Relaxed crystal structures

K2Ca3Si3O10 (C2/c), relaxed in r2SCAN:
{"group": "C2/c", "cell": {"a": 10.35, "b": 10.585, "c": 9.818, "beta": 118.19}, "sites": [["K", "8f", 0.1462, 0.124, 0.0111], ["Ca", "4e", 0, 0.1309, 0.25], ["Ca", "8f", 0.1077, 0.3812, 0.4843], ["Si", "4e", 0, 0.6595, 0.25], ["Si", "8f", 0.2168, 0.1366, 0.7093], ["O", "8f", 0.0586, 0.4157, 0.9088], ["O", "8f", 0.1169, 0.3141, 0.2236], ["O", "8f", 0.1312, 0.2462, 0.7601], ["O", "8f", 0.1431, 0.1437, 0.52], ["O", "8f", 0.1893, 0.0022, 0.7697]]}

CaSiO3 (P-1), relaxed in r2SCAN:
{"group": "P-1", "cell": {"a": 7.924, "b": 7.32, "c": 7.075, "alpha": 90.06, "beta": 95.32, "gamma": 103.43}, "sites": [["Ca", "2i", 0.1997, 0.4235, 0.7603], ["Ca", "2i", 0.2039, 0.9293, 0.7633], ["Ca", "2i", 0.4946, 0.2491, 0.4711], ["Si", "2i", 0.1851, 0.388, 0.2693], ["Si", "2i", 0.1847, 0.9538, 0.2699], ["Si", "2i", 0.3969, 0.7237, 0.0566], ["O", "2i", 0.4288, 0.2309, 0.7998], ["O", "2i", 0.402, 0.7267, 0.8299], ["O", "2i", 0.3037, 0.464, 0.4643], ["O", "2i", 0.3017, 0.9365, 0.4654], ["O", "2i", 0.0183, 0.6266, 0.7347], ["O", "2i", 0.02, 0.1328, 0.7357], ["O", "2i", 0.2728, 0.5123, 0.0926], ["O", "2i", 0.2702, 0.8706, 0.0937], ["O", "2i", 0.2199, 0.1792, 0.2278]]}

CaO2 (C2/c), relaxed in r2SCAN:
{"group": "C2/c", "cell": {"a": 6.768, "b": 3.636, "c": 6.997, "beta": 118.15}, "sites": [["Ca", "4e", 0, 0.6422, 0.25], ["O", "8f", 0.2566, 0.1434, 0.4122]]}

K2Si4O9 (P63/m), relaxed in r2SCAN:
{"group": "P6_3/m", "cell": {"a": 6.615, "c": 9.533}, "sites": [["K", "4f", "1/3", "2/3", 0.057], ["Si", "2b", 0, 0, 0], ["Si", "6h", 0.3652, 0.2344, 0.25], ["O", "6h", 0.4907, 0.0733, 0.25], ["O", "12i", 0.2316, 0.2102, 0.1061]]}

K2Si4O9 (P212121), relaxed in r2SCAN:
{"group": "P2_12_12_1", "cell": {"a": 9.325, "b": 12.397, "c": 7.03}, "sites": [["K", "4a", 0.1971, 0.6256, 0.1505], ["K", "4a", 0.4485, 0.0891, 0.7201], ["Si", "4a", 0.4675, 0.2103, 0.2581], ["Si", "4a", 0.1885, 0.1782, 0.0095], ["Si", "4a", 0.0358, 0.0475, 0.7353], ["Si", "4a", 0.6532, 0.3309, 0.5779], ["O", "4a", 0.4234, 0.3538, 0.2458], ["O", "4a", 0.3555, 0.1875, 0.0606], ["O", "4a", 0.5245, 0.0701, 0.2789], ["O", "4a", 0.5756, 0.2336, 0.4683], ["O", "4a", 0.6217, 0.2238, 0.1094], ["O", "4a", 0.323, 0.1865, 0.4218], ["O", "4a", 0.0991, 0.0551, 0.5164], ["O", "4a", 0.172, 0.0698, 0.8781], ["O", "4a", 0.0921, 0.1597, 0.2037]]}

K2Si2O5 (C2/c), relaxed in r2SCAN:
{"group": "C2/c", "cell": {"a": 10.365, "b": 13.735, "c": 8.843, "beta": 122.5}, "sites": [["K", "8f", 0.1431, 0.0961, -0.0102], ["Si", "4e", 0, 0.2413, 0.25], ["K", "8f", 0.145, 0.439, 0.5403], ["Si", "4e", 0, 0.6804, 0.25], ["Si", "8f", 0.1821, 0.1636, 0.6552], ["O", "8f", 0.0809, 0.3812, 0.929], ["O", "8f", 0.1437, 0.3097, 0.2941], ["O", "8f", 0.1281, 0.244, 0.7461], ["O", "8f", 0.064, 0.1764, 0.4299], ["O", "8f", 0.1661, 0.0544, 0.695]]}

K2Si2O5 (C2/c), no spin, relaxed in r2SCAN:
{"group": "C2/c", "cell": {"a": 10.367, "b": 13.73, "c": 8.845, "beta": 122.52}, "sites": [["K", "8f", 0.143, 0.0961, -0.0102], ["Si", "4e", 0, 0.2412, 0.25], ["K", "8f", 0.1448, 0.439, 0.54], ["Si", "4e", 0, 0.6804, 0.25], ["Si", "8f", 0.1823, 0.1635, 0.6553], ["O", "8f", 0.0811, 0.3813, 0.929], ["O", "8f", 0.1435, 0.3097, 0.2935], ["O", "8f", 0.1279, 0.244, 0.7458], ["O", "8f", 0.0645, 0.1762, 0.4299], ["O", "8f", 0.1662, 0.0543, 0.6952]]}

Ca3Si2O7 (P21/c), relaxed in r2SCAN:
{"group": "P2_1/a", "cell": {"a": 10.559, "b": 8.891, "c": 7.859, "beta": 119.5}, "sites": [["Ca", "4e", 0.009, 0.0586, 0.2897], ["Ca", "4e", 0.1683, 0.575, 0.2095], ["Ca", "4e", 0.3412, 0.907, 0.2851], ["Si", "4e", 0.296, 0.234, 0.4324], ["Si", "4e", 0.0899, 0.2155, 0.9839], ["O", "4e", 0.3571, 0.3979, 0.4214], ["O", "4e", 0.1783, 0.2391, 0.5076], ["O", "4e", 0.411, 0.1021, 0.5489], ["O", "4e", 0.2029, 0.1542, 0.2099], ["O", "4e", 0.0985, 0.3964, 0.9733], ["O", "4e", 0.1432, 0.1415, 0.8432], ["O", "4e", 0.9271, 0.1629, 0.9327]]}

K2Si3O7 (R-3m), relaxed in r2SCAN:
{"group": "R-3m", "cell": {"a": 5.202, "c": 18.302}, "sites": [["K", "6c", 0, 0, 0.2062], ["Si", "3a", 0, 0, 0], ["Si", "6c", 0, 0, 0.41], ["O", "3b", 0, 0, 0.5], ["O", "18h", 0.1596, 0.3192, 0.0574]]}

CaSiO3 (C2/c), relaxed in r2SCAN:
{"group": "C2/c", "cell": {"a": 6.826, "b": 11.845, "c": 19.592, "beta": 90.65}, "sites": [["Ca", "4a", 0, 0, 0], ["Ca", "8f", -0.0111, 0.3355, -0.0004], ["Ca", "4e", 0, 0.0045, 0.25], ["Ca", "4e", 0, 0.329, 0.25], ["Ca", "4e", 0, 0.6577, 0.25], ["Si", "8f", 0.5933, 0.3297, 0.1279], ["Si", "8f", 0.2066, 0.4615, 0.1249], ["Si", "8f", 0.2017, 0.2026, 0.1222], ["O", "8f", 0.1095, 0.3327, 0.1236], ["O", "8f", 0.4484, 0.4426, 0.1261], ["O", "8f", 0.444, 0.2185, 0.1252], ["O", "8f", 0.6911, 0.3279, 0.2022], ["O", "8f", 0.7008, 0.3298, 0.0565], ["O", "8f", 0.1546, 0.5123, 0.1974], ["O", "8f", 0.1581, 0.5151, 0.0525], ["O", "8f", 0.1453, 0.1491, 0.1936], ["O", "8f", 0.1524, 0.1546, 0.0479]]}
